Relaxed crystal structures

RbScSe2 (R-3m), relaxed in HSEsol:
{"group": "R-3m", "cell": {"a": 3.975, "c": 23.379}, "sites": [["Rb", "3a", 0, 0, 0], ["Sc", "3b", 0, 0, 0.5], ["Se", "6c", 0, 0, 0.2291]]}

CuScSe2 (P3m1), relaxed in HSEsol:
{"group": "P3m1", "cell": {"a": 3.881, "c": 6.281}, "sites": [["Sc", "1a", 0, 0, 0], ["Se", "1b", "1/3", "2/3", 0.2245], ["Cu", "1b", "1/3", "2/3", 0.6027], ["Se", "1c", "2/3", "1/3", 0.7446]]}

CuSbSe2 (Pnma), relaxed in HSEsol:
{"group": "Pnma", "cell": {"a": 6.394, "b": 4.067, "c": 14.341}, "sites": [["Sb", "4c", 0.2635, 0.25, 0.0449], ["Cu", "4c", 1.0051, 0.75, 0.1821], ["Se", "4c", 0.8798, 0.25, 0.1024], ["Se", "4c", 0.3844, 0.75, 0.16]]}

CuSbSe2 (Pnma), relaxed in HSEsol:
{"group": "Pnma", "cell": {"a": 6.287, "b": 3.95, "c": 14.851}, "sites": [["Sb", "4c", 0.2245, 0.25, 0.0595], ["Cu", "4c", 0.747, 0.75, 0.1702], ["Se", "4c", 0.6251, 0.25, 0.0935], ["Se", "4c", 0.1266, 0.75, 0.1753]]}

NaSbSe2 (C2/c), relaxed in HSEsol:
{"group": "C2/c", "cell": {"a": 8.359, "b": 8.515, "c": 7.095, "beta": 123.51}, "sites": [["Sb", "4e", 0, 0.102, 0.25], ["Na", "4e", 0, 0.6377, 0.25], ["Se", "8f", 0.2271, 0.9063, 0.235]]}

NaNbSe2 (P63/mmc), relaxed in HSEsol:
{"group": "P6_3/mmc", "cell": {"a": 3.502, "c": 14.808}, "sites": [["Na", "2a", 0, 0, 0], ["Nb", "2d", "1/3", "2/3", 0.75], ["Se", "4f", "1/3", "2/3", 0.1402]]}

KSbSe2 (C2/c), relaxed in HSEsol:
{"group": "C2/c", "cell": {"a": 8.943, "b": 9.35, "c": 7.147, "beta": 121.25}, "sites": [["Sb", "4e", 0, 0.0914, 0.25], ["K", "4e", 0, 0.645, 0.25], ["Se", "8f", 0.2094, 0.9207, 0.219]]}

LaCuSe2 (P21/c), relaxed in HSEsol:
{"group": "P2_1/c", "cell": {"a": 6.782, "b": 7.525, "c": 7.146, "beta": 97.57}, "sites": [["La", "4e", 0.308, 0.05, 0.1991], ["Cu", "4e", 0.0714, 0.6606, 0.0519], ["Se", "4e", 0.0938, 0.3887, 0.2766], ["Se", "4e", 0.5877, 0.2746, -0.0002]]}

YCuSe2 (P21/c), relaxed in HSEsol:
{"group": "P2_1/c", "cell": {"a": 6.564, "b": 7.226, "c": 6.958, "beta": 96.84}, "sites": [["Y", "4e", 0.3034, 0.0436, 0.1969], ["Cu", "4e", 0.0802, 0.6575, 0.0502], ["Se", "4e", 0.0974, 0.3882, 0.2821], ["Se", "4e", 0.5697, 0.2757, -0.0028]]}
